Relaxed structures from a DFT study of CH3N(C)CH adsorbed on W(110)

They can include metastable forms and reference structures, such as a clean host or a free molecule. Learned potentials proposed many of the starting structures, and made any amorphous part.

A slab (C3H4NW64), relaxed in rev-vdW-DF2 with the first 32 atoms held:
72
Lattice="10.9878 0 0 -3.6626 10.3594 0 0 0 25" pbc="T T F"
W 0 0 6
W 2.747 0 6
W 5.494 0 6
W 8.241 0 6
W -0.916 2.59 6
W 1.831 2.59 6
W 4.578 2.59 6
W 7.325 2.59 6
W -1.831 5.18 6
W 0.916 5.18 6
W 3.663 5.18 6
W 6.41 5.18 6
W -2.747 7.769 6
W 0 7.769 6
W 2.747 7.769 6
W 5.494 7.769 6
W 0.916 1.295 8.243
W 3.663 1.295 8.243
W 6.41 1.295 8.243
W 9.156 1.295 8.243
W 0 3.885 8.243
W 2.747 3.885 8.243
W 5.494 3.885 8.243
W 8.241 3.885 8.243
W -0.916 6.475 8.243
W 1.831 6.475 8.243
W 4.578 6.475 8.243
W 7.325 6.475 8.243
W -1.831 9.064 8.243
W 0.916 9.064 8.243
W 3.663 9.064 8.243
W 6.41 9.064 8.243
W 5.487 0.006 10.504
W 8.237 0.009 10.49
W 10.986 0 10.487
W -0.912 2.59 10.483
W 1.84 2.585 10.497
W 4.592 2.593 10.501
W 7.332 2.601 10.488
W -1.825 5.181 10.491
W 0.921 5.178 10.489
W 3.671 5.179 10.496
W 6.431 5.196 10.464
W -2.742 7.772 10.496
W 0.008 7.767 10.494
W 2.747 7.769 10.479
W 5.496 7.769 10.486
W -0.925 10.343 10.465
W 0.91 1.293 12.647
W 4.576 6.478 12.639
W 7.328 6.455 12.647
W -1.84 9.058 12.643
W 3.674 9.051 12.648
W 3.643 1.282 12.694
W 9.171 1.291 12.66
W 0.003 3.884 12.661
W 2.684 3.933 12.731
W 5.502 3.872 12.708
W 8.232 3.865 12.656
W -0.914 6.472 12.663
W 1.829 6.491 12.667
W 0.921 9.026 12.658
W 6.416 9.055 12.657
W 6.466 1.246 12.764
C 4.098 3.047 13.994
C 5.163 0.938 14.422
N 4.148 1.869 14.775
H 5.203 0.106 15.142
H 2.365 2.26 15.805
C 3.284 1.681 15.952
H 3.043 0.617 16.062
H 3.818 2.046 16.843

A slab (C3H4NW64), relaxed in rev-vdW-DF2 with the first 32 atoms held:
72
Lattice="10.9878 0 0 -3.6626 10.3594 0 0 0 25" pbc="T T F"
W 0 0 6
W 2.747 0 6
W 5.494 0 6
W 8.241 0 6
W -0.916 2.59 6
W 1.831 2.59 6
W 4.578 2.59 6
W 7.325 2.59 6
W -1.831 5.18 6
W 0.916 5.18 6
W 3.663 5.18 6
W 6.41 5.18 6
W -2.747 7.769 6
W 0 7.769 6
W 2.747 7.769 6
W 5.494 7.769 6
W 0.916 1.295 8.243
W 3.663 1.295 8.243
W 6.41 1.295 8.243
W 9.156 1.295 8.243
W 0 3.885 8.243
W 2.747 3.885 8.243
W 5.494 3.885 8.243
W 8.241 3.885 8.243
W -0.916 6.475 8.243
W 1.831 6.475 8.243
W 4.578 6.475 8.243
W 7.325 6.475 8.243
W -1.831 9.064 8.243
W 0.916 9.064 8.243
W 3.663 9.064 8.243
W 6.41 9.064 8.243
W 5.492 0.002 10.483
W 1.813 2.571 10.47
W 4.577 2.593 10.491
W 7.324 2.592 10.492
W 10.063 2.569 10.466
W -1.819 5.166 10.505
W 0.917 5.162 10.497
W 3.66 5.189 10.498
W 6.406 5.188 10.505
W -2.743 7.762 10.493
W -0.004 7.767 10.487
W 2.768 7.784 10.469
W 5.512 7.771 10.475
W 7.328 10.348 10.493
W -0.915 10.355 10.482
W 4.579 10.357 10.493
W 0.938 1.312 12.646
W 9.186 1.312 12.644
W 6.403 9.038 12.648
W 3.663 9.06 12.637
W 3.683 1.266 12.664
W 6.425 1.297 12.661
W 2.802 3.816 12.668
W 5.547 3.844 12.674
W 8.266 3.89 12.658
W 4.542 6.448 12.747
W -0.954 6.516 12.681
W 7.324 6.462 12.676
W 1.753 6.552 12.661
W -1.83 9.062 12.666
W 0.908 9.088 12.654
W 0.062 3.906 12.77
C 3.093 5.43 13.978
C 0.624 5.314 14.297
N 1.927 5.85 14.705
H -0.131 5.678 15.025
H 2.953 7.284 15.832
C 2.037 6.686 15.912
H 1.165 7.349 15.983
H 2.092 6.032 16.795
